Relaxed structures from a DFT study of Cu on In's site in free-standing monolayer InSe

They can include metastable forms and reference structures, such as a clean host or a free molecule. Learned potentials proposed many of the starting structures, and made any amorphous part.

A slab (CuIn71Se72, charge +2), relaxed in r2SCAN+rVV10:
144
Lattice="24.0428 0 0 -12.0214 20.8217 0 0 0 21" pbc="T T F"
Se 4.197 2.383 7.357
Se -9.85 19.506 7.411
Se -5.785 19.575 7.43
Se -7.88 16.017 7.498
Se 2.01 5.892 7.648
Se 8.12 2.315 7.698
Se 6.051 5.825 7.741
Se -3.901 16.112 7.689
Se 11.911 16.131 7.671
Se -1.875 19.641 7.735
Se 0.252 2.037 7.753
Se 12.11 2.308 7.838
Se 10.059 5.786 7.806
Se 12.032 9.232 7.836
Se 4.025 9.29 7.805
Se 8.028 9.264 7.811
Se -5.951 12.612 7.78
Se -1.958 12.657 7.823
Se 2.032 12.722 7.835
Se 6.024 12.74 7.847
Se 9.994 12.703 7.822
Se 14.026 12.673 7.778
Se 0.078 16.169 7.809
Se 14.072 5.76 7.906
Se -3.959 9.128 7.94
Se 0.003 9.227 7.866
Se 16.055 9.195 7.879
Se 4.064 16.211 7.9
Se 8.027 16.224 7.91
Se 2.107 19.669 7.897
Se 16.141 2.305 8.017
Se 18.079 5.724 8.012
Se 6.133 19.683 8.026
Se -1.949 5.636 8.144
Se 20.12 2.248 8.225
Se 10.141 19.704 8.211
In -7.803 20.814 8.502
In 2.252 3.503 8.68
In 14.125 17.151 8.658
In -5.961 17.304 8.806
In 6.083 3.459 8.905
In -3.933 20.783 8.908
In -1.676 3.215 9.014
In 4.041 6.96 9.012
In -7.966 13.819 8.984
In -3.976 13.841 9.041
In 12.024 13.856 9.037
In -1.956 17.327 9.016
In -11.584 20.53 9.049
In 10.074 3.465 9.062
In 8.051 6.95 9.066
In 12.035 6.933 9.13
In 0.112 6.951 9.15
In 2.027 10.421 9.107
In 6.037 10.421 9.102
In 10.027 10.399 9.108
In 14.03 10.387 9.106
In 18.055 10.358 9.142
In 0.022 13.868 9.103
In 4.024 13.878 9.139
In 8.024 13.876 9.137
In 2.033 17.339 9.15
In 0.056 20.811 9.107
In 14.055 3.458 9.192
In 16.031 6.928 9.216
In -1.982 10.392 9.163
In 10.065 17.241 9.224
In 6.037 17.331 9.244
In 20.029 6.891 9.313
In 4.064 20.792 9.258
In 18.049 3.485 9.377
In 8.039 20.748 9.489
In 4.035 0.137 11.26
In 2.145 3.632 11.445
In 13.914 17.259 11.421
Se -0.611 2.519 11.457
Se -10.6 20.05 11.495
In -6.073 17.376 11.593
In 5.95 3.447 11.707
In -4.096 20.8 11.696
In 9.965 3.463 11.846
In 4 6.943 11.812
In -4.038 13.908 11.824
In 12.003 13.91 11.833
In -8.056 13.953 11.774
In -2.044 17.353 11.799
In 8.005 6.937 11.851
In 11.984 6.947 11.918
In 0.051 6.988 11.93
In -2.023 10.445 11.946
In 2 10.428 11.895
In 6.009 10.405 11.889
In 10.006 10.417 11.895
In 13.996 10.433 11.892
In 17.975 10.476 11.927
In -0.021 13.889 11.889
In 3.992 13.869 11.925
In 8.002 13.888 11.926
In 1.964 17.338 11.936
In -0.071 20.813 11.89
In 13.937 3.47 11.976
In 15.962 6.975 12.006
In 5.98 17.326 12.034
In 10.001 17.398 12.007
In 3.941 20.788 12.041
Cu 23.379 0.234 12.081
In 19.896 7.045 12.086
In 17.869 3.522 12.153
In 7.946 20.724 12.254
Se -6.261 19.715 12.817
Se 3.829 2.217 12.857
In 21.678 3.648 12.935
Se -8.126 16.37 12.901
Se 7.898 2.27 13.013
Se -4.13 16.269 13.004
Se 1.998 5.65 13.092
Se 5.966 5.715 13.051
Se 3.989 9.209 13.142
Se -6.074 12.83 13.117
Se 14.025 12.785 13.098
Se 12.133 16.272 13.071
Se -2.147 19.668 13.068
Se 11.913 2.295 13.19
Se 9.967 5.758 13.154
Se 13.961 5.79 13.245
Se 8.001 9.231 13.16
Se 0.001 9.271 13.214
Se 12.005 9.268 13.182
Se 15.991 9.311 13.223
Se 1.971 12.719 13.187
Se 6 12.702 13.19
Se 10.04 12.746 13.158
Se -2.052 12.775 13.167
Se -0.085 16.203 13.155
Se 3.947 16.16 13.239
Se 1.888 19.645 13.23
Se 15.893 2.292 13.334
Se -4.056 9.369 13.27
Se 8.018 16.174 13.262
Se 17.954 5.845 13.391
Se 5.872 19.602 13.404
Se 10.024 19.67 13.364
Se -2.008 6.076 13.456
Se 19.738 2.23 13.643

A slab (CuIn71Se72, charge +2), relaxed in r2SCAN+rVV10:
144
Lattice="24.0428 0 0 -12.0214 20.8217 0 0 0 21" pbc="T T F"
Se 0.017 2.408 7.581
Se 2.052 5.927 7.645
Se -2.045 5.93 7.689
Se 4.12 2.257 7.763
Se 6.045 5.798 7.814
Se 17.995 5.8 7.823
Se -4.041 9.308 7.827
Se -0.001 9.34 7.762
Se 4.038 9.306 7.83
Se 8.047 2.299 7.857
Se 12.024 2.31 7.887
Se 15.996 2.297 7.861
Se 19.934 2.254 7.852
Se 10.03 5.788 7.883
Se 14.015 5.787 7.885
Se 8.032 9.281 7.898
Se 12.023 9.277 7.929
Se 16.012 9.281 7.896
Se -6.045 12.764 7.926
Se -2.021 12.756 7.881
Se 2.019 12.759 7.883
Se 6.042 12.767 7.927
Se -4.036 16.21 7.93
Se 0.001 16.207 7.928
Se 4.035 16.212 7.934
Se -6.005 19.644 7.903
Se 6.006 19.644 7.928
Se -2.001 19.66 7.9
Se 2.006 19.66 7.902
Se 10.031 12.766 7.964
Se 14.012 12.765 7.963
Se 12.02 16.24 8.011
Se -8.068 16.257 7.985
Se 8.066 16.26 7.997
Se -10.077 19.736 8.215
Se 10.088 19.733 8.227
In 2.088 3.575 8.749
In -2.038 3.568 8.75
In 0.022 7.011 8.961
In 6.061 3.495 9.096
In 17.958 3.509 9.117
In 4.045 6.981 9.062
In 8.027 6.953 9.139
In 16.009 6.959 9.147
In 19.986 6.994 9.073
In -2.011 10.423 9.105
In 2.01 10.424 9.103
In 4.108 0.042 9.217
In 8.025 0.004 9.165
In 12.022 0.003 9.166
In 16.012 0.006 9.179
In 0.01 0.341 9.184
In 10.026 3.474 9.155
In 14.015 3.475 9.161
In 12.022 6.947 9.17
In -6.026 10.435 9.166
In 6.023 10.434 9.162
In 10.02 10.432 9.198
In 14.025 10.432 9.199
In -8.028 13.919 9.232
In -4.018 13.89 9.185
In -0.002 13.877 9.16
In 4.016 13.891 9.187
In 8.027 13.915 9.235
In -6.021 17.359 9.236
In -2.017 17.356 9.183
In 2.015 17.357 9.188
In 19.948 0.005 9.252
In 12.022 13.904 9.264
In 6.016 17.351 9.251
In 10.05 17.311 9.381
In 13.998 17.317 9.371
In 2.148 3.4 11.529
In 21.933 3.385 11.546
Se 0.005 1.526 11.621
In 0.015 6.908 11.745
In 6.038 3.474 11.887
In 10.013 3.466 11.942
In 14.021 3.468 11.948
In 17.974 3.486 11.906
In 3.994 6.879 11.851
In 8.01 6.931 11.926
In 16.024 6.938 11.934
In 20.033 6.895 11.861
In -1.997 10.363 11.89
In 1.992 10.362 11.889
In -0.004 13.843 11.947
In 12.02 6.931 11.959
In 5.987 10.368 11.95
In 10.01 10.405 11.987
In 14.034 10.406 11.988
In 18.05 10.373 11.954
In -8.003 13.869 12.02
In -4.003 13.855 11.971
In 3.997 13.853 11.975
In 7.997 13.861 12.022
In -6.007 17.339 12.022
In -2.012 17.341 11.972
In 2.005 17.341 11.977
In 5.997 17.328 12.037
In -7.948 20.797 11.998
In -3.998 20.813 11.952
In -0.003 20.818 11.954
In 3.983 20.814 11.965
In 7.948 20.76 12.036
In 12.021 13.879 12.055
In 14.021 17.312 12.146
In 10.015 17.302 12.157
Cu 12.008 20.308 12.822
Se -1.932 5.601 12.956
Se 1.933 5.591 12.983
Se 3.939 2.359 13.108
Se 20.098 2.353 13.074
Se -0.002 9.144 13.13
Se 7.993 2.315 13.211
Se 12.017 2.313 13.22
Se 16.034 2.313 13.232
Se 5.982 5.769 13.172
Se 10.003 5.776 13.214
Se 14.034 5.777 13.222
Se 18.053 5.777 13.188
Se -3.967 9.172 13.182
Se 3.962 9.162 13.17
Se 7.995 9.227 13.223
Se 12.021 9.239 13.237
Se 16.046 9.231 13.234
Se -5.988 12.677 13.247
Se -1.996 12.655 13.202
Se 1.988 12.654 13.201
Se 5.981 12.67 13.247
Se -0.005 16.161 13.213
Se -2.001 19.662 13.231
Se 1.987 19.66 13.241
Se 10.004 12.702 13.288
Se 14.038 12.704 13.288
Se -7.971 16.163 13.343
Se -3.993 16.164 13.257
Se 3.98 16.158 13.268
Se -9.908 19.659 13.338
Se -5.965 19.664 13.29
Se 5.942 19.655 13.306
Se 7.963 16.15 13.351
Se 12.023 16.153 13.419
Se 9.902 19.63 13.381

A slab (CuIn71Se72), relaxed in r2SCAN+rVV10:
144
Lattice="24.0428 0 0 -12.0214 20.8217 0 0 0 21" pbc="T T F"
Se 4.021 2.322 7.773
Se 8.018 2.31 7.826
Se 12.024 2.314 7.814
Se 16.03 2.31 7.831
Se 20.025 2.321 7.778
Se -1.996 5.789 7.792
Se 2 5.79 7.791
Se 6.01 5.788 7.825
Se 10.02 5.785 7.814
Se 14.027 5.784 7.816
Se 18.036 5.787 7.828
Se 0.002 9.248 7.829
Se -4.005 9.257 7.815
Se 4.009 9.258 7.815
Se 8.017 9.256 7.812
Se 12.023 9.256 7.816
Se 16.03 9.255 7.812
Se -6.007 12.725 7.817
Se -2 12.727 7.815
Se 2.005 12.728 7.817
Se 6.011 12.726 7.82
Se 10.015 12.728 7.832
Se 14.03 12.727 7.83
Se -8.005 16.197 7.795
Se -4.012 16.2 7.832
Se 0.003 16.195 7.818
Se 4.017 16.201 7.837
Se 8.007 16.197 7.8
Se 12.022 16.181 7.779
Se -6.006 19.658 7.793
Se -1.999 19.665 7.818
Se 2.004 19.665 7.821
Se 6.01 19.657 7.8
Se 0.001 2.224 8.166
Se -10.092 19.709 8.167
Se 10.094 19.708 8.173
In 12.023 0.004 9.094
In 4.103 0.058 9.131
In 19.943 0.058 9.138
In 2.1 3.523 9.131
In 6.008 3.469 9.091
In 10.024 3.472 9.092
In 14.023 3.472 9.095
In 18.039 3.469 9.096
In 21.947 3.523 9.134
In -3.994 6.945 9.091
In 0.002 6.928 9.098
In 3.998 6.945 9.089
In 8.019 6.945 9.091
In 12.023 6.942 9.091
In 16.028 6.945 9.092
In -6.011 10.41 9.09
In -2.003 10.415 9.093
In 2.007 10.415 9.093
In 6.015 10.41 9.092
In 10.018 10.408 9.094
In 14.028 10.408 9.093
In -8.004 13.89 9.094
In -4.003 13.879 9.095
In 0.002 13.882 9.095
In 4.007 13.879 9.098
In 8.007 13.889 9.098
In 12.023 13.888 9.098
In 10.021 17.242 9.139
In 14.025 17.243 9.136
In -6.021 17.36 9.101
In -1.998 17.353 9.096
In 2.002 17.353 9.1
In 6.025 17.36 9.109
In -4.008 20.812 9.092
In 4.011 20.812 9.098
In 0.003 -0.001 9.584
In 4.082 0.049 11.896
In 12.023 0.005 11.879
In 19.965 0.05 11.903
In 2.081 3.51 11.896
In 6.008 3.469 11.882
In 10.024 3.473 11.876
In 14.022 3.473 11.878
In 18.04 3.469 11.888
In 21.966 3.51 11.899
In -3.994 6.947 11.88
In 0.002 6.928 11.888
In 3.998 6.947 11.879
In 8.02 6.945 11.874
In 12.023 6.942 11.877
In 16.027 6.945 11.876
In -6.011 10.411 11.875
In -2.004 10.416 11.877
In 2.007 10.416 11.877
In 6.015 10.411 11.876
In 10.019 10.408 11.878
In 14.028 10.408 11.877
In -8.002 13.889 11.883
In -4.003 13.879 11.879
In 0.002 13.883 11.88
In 4.007 13.879 11.882
In 8.006 13.89 11.888
In 12.024 13.889 11.89
In 10.025 17.266 11.903
In 14.022 17.267 11.9
In -6.021 17.36 11.891
In -1.998 17.353 11.88
In 2.001 17.353 11.883
In 6.025 17.36 11.899
In -4.007 20.811 11.882
In 4.011 20.811 11.888
Cu 0.002 0.003 12.189
Se 0.003 2.244 12.833
Se -10.077 19.703 12.828
Se 10.082 19.702 12.832
Se 8.021 2.312 13.142
Se 16.025 2.313 13.147
Se 6.013 5.792 13.141
Se 18.034 5.793 13.144
Se 0.002 9.255 13.143
Se 10.015 12.722 13.147
Se 14.033 12.722 13.146
Se -4.006 16.196 13.146
Se 4.035 2.331 13.219
Se 12.023 2.316 13.157
Se 20.013 2.331 13.225
Se -2.004 5.81 13.191
Se 2.008 5.809 13.19
Se 10.02 5.785 13.152
Se 14.027 5.786 13.154
Se -4.007 9.262 13.152
Se 4.011 9.261 13.152
Se 8.016 9.255 13.155
Se 12.024 9.255 13.154
Se 16.03 9.255 13.155
Se -6.004 12.72 13.154
Se -2 12.726 13.156
Se 2.003 12.726 13.158
Se 6.008 12.719 13.157
Se -7.993 16.182 13.195
Se 0.001 16.193 13.159
Se 4.009 16.195 13.15
Se 7.998 16.182 13.2
Se 12.025 16.167 13.227
Se -5.988 19.657 13.193
Se -1.996 19.666 13.155
Se 1.998 19.666 13.158
Se 5.992 19.658 13.2

A slab (CuIn71Se72), relaxed in r2SCAN+rVV10:
144
Lattice="24.0428 0 0 -12.0214 20.8217 0 0 0 21" pbc="T T F"
Se -2.046 5.923 7.577
Se 2.046 5.921 7.576
Se 4.103 2.244 7.71
Se 19.94 2.245 7.706
Se 0 2.42 7.667
Se 0.001 9.334 7.744
Se 8.041 2.301 7.843
Se 12.021 2.311 7.848
Se 16.003 2.299 7.843
Se 6.036 5.792 7.8
Se 10.03 5.788 7.84
Se 14.013 5.789 7.839
Se 18.007 5.791 7.8
Se -4.044 9.317 7.791
Se 4.044 9.317 7.793
Se 16.008 9.285 7.85
Se -2.019 12.773 7.834
Se 2.02 12.773 7.835
Se 8.036 9.287 7.85
Se 12.021 9.28 7.875
Se -6.049 12.78 7.886
Se 6.049 12.779 7.885
Se 10.037 12.774 7.938
Se 14.007 12.772 7.935
Se -4.044 16.226 7.906
Se 0.001 16.216 7.868
Se 4.045 16.226 7.908
Se -6.039 19.659 7.92
Se -2.007 19.662 7.862
Se 2.008 19.661 7.864
Se 6.039 19.661 7.918
Se -8.088 16.282 7.998
Se 8.086 16.281 7.997
Se 12.024 16.271 8.033
Se -10.123 19.787 8.293
Se 10.124 19.784 8.291
In 2.109 3.594 8.772
In 21.934 3.594 8.769
In 0.001 6.969 8.906
In -4.01 6.979 9.012
In 4.009 6.978 9.012
In 12.021 -0.001 9.128
In 6.017 3.469 9.067
In 10.026 3.475 9.124
In 14.017 3.475 9.121
In 18.026 3.468 9.066
In 8.025 6.958 9.097
In 12.021 6.952 9.128
In 16.018 6.956 9.097
In -6.03 10.445 9.121
In -2.014 10.438 9.061
In 2.014 10.439 9.062
In 6.031 10.445 9.122
In -4.017 13.9 9.148
In 0 13.895 9.121
In 4.019 13.9 9.149
In -4.004 20.82 9.144
In 4.004 20.819 9.147
In 10.024 10.433 9.164
In 14.019 10.432 9.161
In -8.032 13.929 9.208
In 8.031 13.928 9.209
In -6.027 17.368 9.237
In -2.008 17.358 9.152
In 2.009 17.358 9.155
In 6.027 17.372 9.238
In 4.083 0.084 9.267
In 19.96 0.085 9.264
In 12.023 13.922 9.251
In -0.002 0.412 9.356
In 10.056 17.355 9.417
In 13.988 17.36 9.422
In 2.129 3.418 11.531
In 21.91 3.42 11.528
In 0.001 6.879 11.694
Se -0.001 1.674 11.751
In -3.966 6.883 11.803
In 3.964 6.88 11.802
In -1.996 10.379 11.844
In 1.996 10.38 11.845
In 5.986 3.443 11.86
In 18.056 3.443 11.86
In 10.013 3.466 11.907
In 14.029 3.466 11.905
In 8.009 6.932 11.88
In 12.021 6.933 11.914
In 16.034 6.931 11.88
In 5.993 10.372 11.906
In 10.013 10.398 11.949
In 14.031 10.397 11.946
In 18.05 10.373 11.904
In -3.997 13.858 11.933
In 0 13.859 11.906
In 3.999 13.859 11.934
In -2 17.34 11.937
In 1.999 17.34 11.94
In -4.004 20.802 11.929
In 0 20.815 11.913
In 4.007 20.801 11.932
In -7.994 13.856 11.994
In 7.992 13.855 11.995
In 12.024 13.879 12.04
In -6.01 17.336 12.024
In 6.012 17.338 12.025
In -8.037 20.787 12.044
In 8.036 20.788 12.041
In 10.016 17.323 12.191
In 14.028 17.327 12.196
Cu 12.03 20.358 12.799
Se -1.93 5.629 12.978
Se 1.929 5.627 12.98
Se 3.922 2.374 13.14
Se 20.12 2.374 13.14
Se 5.973 5.771 13.105
Se 18.07 5.77 13.106
Se 0 9.147 13.055
Se -3.966 9.173 13.119
Se 3.966 9.171 13.118
Se 7.988 2.32 13.166
Se 12.022 2.313 13.182
Se 16.054 2.321 13.165
Se 10.004 5.78 13.176
Se 14.039 5.779 13.176
Se 7.994 9.223 13.189
Se 12.022 9.232 13.21
Se 16.05 9.222 13.187
Se -5.972 12.662 13.216
Se -1.987 12.664 13.169
Se 1.988 12.665 13.169
Se 5.972 12.662 13.218
Se -3.974 16.16 13.233
Se -0.001 16.163 13.201
Se 3.975 16.161 13.233
Se -1.992 19.66 13.205
Se 1.992 19.661 13.205
Se 10.001 12.686 13.259
Se 14.044 12.683 13.259
Se -7.948 16.12 13.337
Se 7.95 16.121 13.337
Se -5.969 19.667 13.268
Se 5.971 19.669 13.272
Se 12.023 16.123 13.424
Se -9.92 19.615 13.414
Se 9.931 19.618 13.401

A slab (CuIn71Se72, charge +1, net moment 1 μB), relaxed in r2SCAN+rVV10:
144
Lattice="24.0428 0 0 -12.0214 20.8217 0 0 0 21" pbc="T T F"
Se 0.001 2.426 7.601
Se -2.046 5.925 7.627
Se 2.047 5.924 7.626
Se 4.107 2.262 7.744
Se 19.938 2.262 7.748
Se 6.042 5.803 7.814
Se 18.002 5.802 7.816
Se -4.04 9.312 7.821
Se 0 9.333 7.765
Se 4.041 9.312 7.821
Se 8.046 2.304 7.852
Se 12.022 2.314 7.864
Se 15.998 2.304 7.852
Se 10.03 5.795 7.862
Se 14.013 5.795 7.862
Se 8.035 9.287 7.873
Se 12.022 9.283 7.895
Se 16.009 9.287 7.873
Se -6.041 12.773 7.904
Se -2.016 12.766 7.854
Se 2.017 12.767 7.854
Se 6.042 12.773 7.904
Se 10.032 12.768 7.945
Se 14.011 12.768 7.945
Se -4.032 16.216 7.913
Se 0 16.21 7.882
Se 4.033 16.216 7.913
Se -6.012 19.654 7.903
Se -2 19.66 7.877
Se 2.002 19.66 7.877
Se 6.014 19.654 7.904
Se -8.069 16.264 7.983
Se 8.069 16.264 7.984
Se 12.022 16.251 8.007
Se -10.089 19.753 8.212
Se 10.091 19.753 8.212
In 2.083 3.583 8.759
In 21.963 3.583 8.759
In 0.001 6.986 8.945
In -4.029 6.984 9.05
In 4.029 6.984 9.049
In 12.022 0.004 9.148
In 6.046 3.491 9.083
In 10.031 3.482 9.14
In 14.013 3.482 9.139
In 17.997 3.49 9.085
In 8.031 6.964 9.125
In 16.012 6.963 9.125
In -6.03 10.442 9.146
In -2.01 10.438 9.087
In 2.011 10.439 9.087
In 6.031 10.442 9.146
In 0 13.892 9.142
In 8.032 0.002 9.152
In 16.012 0.002 9.153
In 4.097 0.058 9.216
In 19.948 0.055 9.218
In 0.001 0.361 9.198
In 12.022 6.959 9.151
In 10.024 10.432 9.183
In 14.019 10.432 9.182
In -8.026 13.917 9.217
In -4.012 13.895 9.169
In 4.013 13.895 9.169
In 8.026 13.916 9.218
In 12.022 13.908 9.25
In -6.013 17.362 9.226
In -2.003 17.355 9.167
In 2.003 17.355 9.168
In 6.014 17.362 9.227
In 10.046 17.336 9.366
In 13.997 17.336 9.366
In 2.15 3.405 11.533
In 21.893 3.408 11.534
Se -0.002 1.546 11.633
In 0.001 6.888 11.728
In 3.98 6.883 11.839
In 20.063 6.884 11.84
In 12.022 -0.002 11.933
In 6.027 3.469 11.874
In 10.021 3.475 11.925
In 14.022 3.475 11.925
In 18.015 3.469 11.876
In 8.015 6.942 11.91
In 12.022 6.943 11.938
In 16.028 6.942 11.911
In -1.994 10.379 11.871
In 1.994 10.379 11.871
In 5.995 10.378 11.932
In 18.048 10.379 11.932
In 0 13.858 11.927
In -3.987 20.81 11.939
In 3.988 20.811 11.939
In 10.015 10.406 11.968
In 14.029 10.405 11.968
In -7.998 13.863 12.004
In -3.994 13.857 11.954
In 3.995 13.857 11.954
In 7.998 13.863 12.005
In 12.022 13.881 12.04
In -5.997 17.338 12.012
In -1.996 17.339 11.953
In 1.996 17.339 11.953
In 5.997 17.338 12.014
In -7.956 20.806 11.993
In 7.959 20.804 11.995
In 10.013 17.319 12.14
In 14.029 17.319 12.139
Cu 12.02 20.324 12.827
Se -1.929 5.601 12.989
Se 1.929 5.599 12.987
Se 3.939 2.362 13.121
Se 20.105 2.362 13.121
Se 5.982 5.773 13.146
Se 18.061 5.774 13.147
Se 0 9.143 13.095
Se -3.967 9.174 13.149
Se 3.967 9.173 13.148
Se 7.997 2.32 13.187
Se 12.022 2.316 13.204
Se 16.045 2.32 13.189
Se 10.007 5.784 13.201
Se 14.036 5.784 13.202
Se 7.998 9.233 13.216
Se 12.022 9.243 13.234
Se 16.046 9.233 13.216
Se -5.98 12.677 13.235
Se -1.988 12.665 13.194
Se 1.988 12.665 13.194
Se 5.98 12.676 13.235
Se -3.981 16.167 13.245
Se 0 16.165 13.221
Se 3.981 16.166 13.246
Se -1.992 19.661 13.221
Se 1.992 19.661 13.221
Se 10.004 12.704 13.274
Se 14.039 12.703 13.274
Se -7.964 16.157 13.327
Se 7.964 16.156 13.327
Se -5.962 19.668 13.272
Se 5.962 19.669 13.273
Se 12.022 16.16 13.399
Se -9.897 19.655 13.355
Se 9.897 19.653 13.359

A slab (CuIn71Se72, charge +2), relaxed in HSE06:
144
Lattice="24.2335 0 0 -12.1167 20.9868 0 0 0 21" pbc="T T F"
Se 0.239 2.323 7.323
Se 2.138 5.97 7.448
Se -2.055 6.177 7.436
Se 4.228 2.251 7.628
Se 0.029 9.482 7.644
Se 8.17 2.31 7.83
Se 6.136 5.844 7.755
Se -4.087 9.386 7.761
Se 4.099 9.413 7.756
Se -2.026 12.892 7.815
Se 2.062 12.918 7.829
Se 12.183 2.322 7.922
In -1.762 3.739 7.884
Se 10.139 5.83 7.858
Se 14.139 5.81 7.93
Se 18.11 5.758 7.874
Se 12.122 9.345 7.903
Se 16.131 9.341 7.886
Se 8.116 9.366 7.853
Se -6.096 12.877 7.886
Se 6.105 12.901 7.906
Se 14.114 12.871 7.948
Se -4.053 16.355 7.903
Se 0.035 16.371 7.901
Se -6.047 19.804 7.882
Se -1.971 19.822 7.895
Se 16.262 2.324 8.043
Se 10.109 12.88 7.958
Se -8.145 16.399 7.983
Se 4.105 16.401 7.983
Se 2.104 19.858 8.007
Se 8.141 16.432 8.101
Se 12.092 16.4 8.066
Se 6.165 19.926 8.141
Se -10.179 19.922 8.207
Se 10.091 19.938 8.284
In 2.267 3.64 8.622
In 0.149 7.126 8.749
In 4.111 7.056 8.93
In 6.142 3.507 9.004
In 20.097 7.074 8.994
In -2.02 10.538 8.989
In 2.061 10.562 9.002
In -0.022 0.343 9.118
In 10.139 3.507 9.13
In 8.118 7.022 9.079
In -6.084 10.541 9.11
In 6.099 10.538 9.098
In -4.045 14.015 9.127
In 0.01 14.018 9.102
In -4.008 20.977 9.121
In 4.154 0.07 9.184
In 14.147 3.496 9.216
In 12.111 7.015 9.157
In 16.111 7.041 9.161
In 10.108 10.519 9.163
In 14.118 10.523 9.169
In -8.095 14.034 9.196
In 4.068 14.026 9.165
In 8.098 14.021 9.239
In -6.062 17.5 9.198
In -2.012 17.494 9.157
In 2.034 17.5 9.219
In 0.017 20.985 9.196
Se 20.625 2.634 9.289
In 12.114 14.014 9.253
In 6.074 17.513 9.337
In 16.177 0.013 9.356
In 14.115 17.469 9.391
In 17.943 3.706 9.486
In 10.151 17.462 9.486
In 8.068 20.751 9.727
In 2.161 3.472 11.399
Se -0.13 1.697 11.451
In 0.043 6.922 11.527
In 21.875 3.126 11.654
In 4.017 6.941 11.74
In 6.036 3.477 11.811
In 20.133 6.939 11.787
In -2.02 10.446 11.786
In 1.997 10.434 11.801
In 10.063 3.497 11.93
In 8.068 6.99 11.879
In 6.041 10.452 11.898
In 18.181 10.464 11.912
In -0.014 13.948 11.902
In -4.036 13.96 11.926
In -4.059 20.961 11.922
In 14.085 3.484 12.027
In 12.091 6.999 11.958
In 16.131 7.004 11.974
In 10.085 10.481 11.966
In 14.124 10.492 11.97
In 4.011 13.927 11.964
In 8.056 13.945 12.039
In -8.069 13.976 11.999
In 1.985 17.442 12.018
In -6.063 17.471 12.001
In -2.033 17.463 11.957
In -8.11 20.941 11.971
In -0.041 20.967 11.994
In 12.113 13.976 12.057
In 6.009 17.422 12.146
In 14.135 17.482 12.183
In 3.988 20.944 12.158
In 18.027 3.497 12.274
In 10.103 17.476 12.296
In 8.033 20.763 12.518
Se -1.975 5.514 12.599
Se 1.92 5.653 12.844
Cu 12.024 20.63 12.778
Se -0.031 9.133 12.949
Se 3.9 2.397 13.013
Se 8.007 2.335 13.135
Se 5.996 5.807 13.052
Se -3.986 9.225 13.071
Se 3.979 9.222 13.056
Se -2.016 12.72 13.123
Se 1.972 12.708 13.141
Se 12.05 2.326 13.235
Se 10.056 5.826 13.181
Se 14.121 5.839 13.227
Se 8.043 9.29 13.172
Se 12.108 9.316 13.221
Se 16.17 9.328 13.201
Se 6.01 12.739 13.221
Se -6.027 12.766 13.194
Se -0.041 16.248 13.214
Se -4.032 16.275 13.21
Se -6.059 19.829 13.217
Se -2.064 19.798 13.215
Se 18.205 5.914 13.271
Se 10.084 12.779 13.272
Se 14.155 12.794 13.257
Se 3.961 16.221 13.291
Se -8.026 16.273 13.303
Se -10.063 19.837 13.287
Se 1.931 19.771 13.299
Se 16.03 2.301 13.427
Se 20.152 2.299 13.383
Se 8.02 16.231 13.373
Se 12.145 16.246 13.417
Se 5.881 19.7 13.532
Se 10.067 19.698 13.677
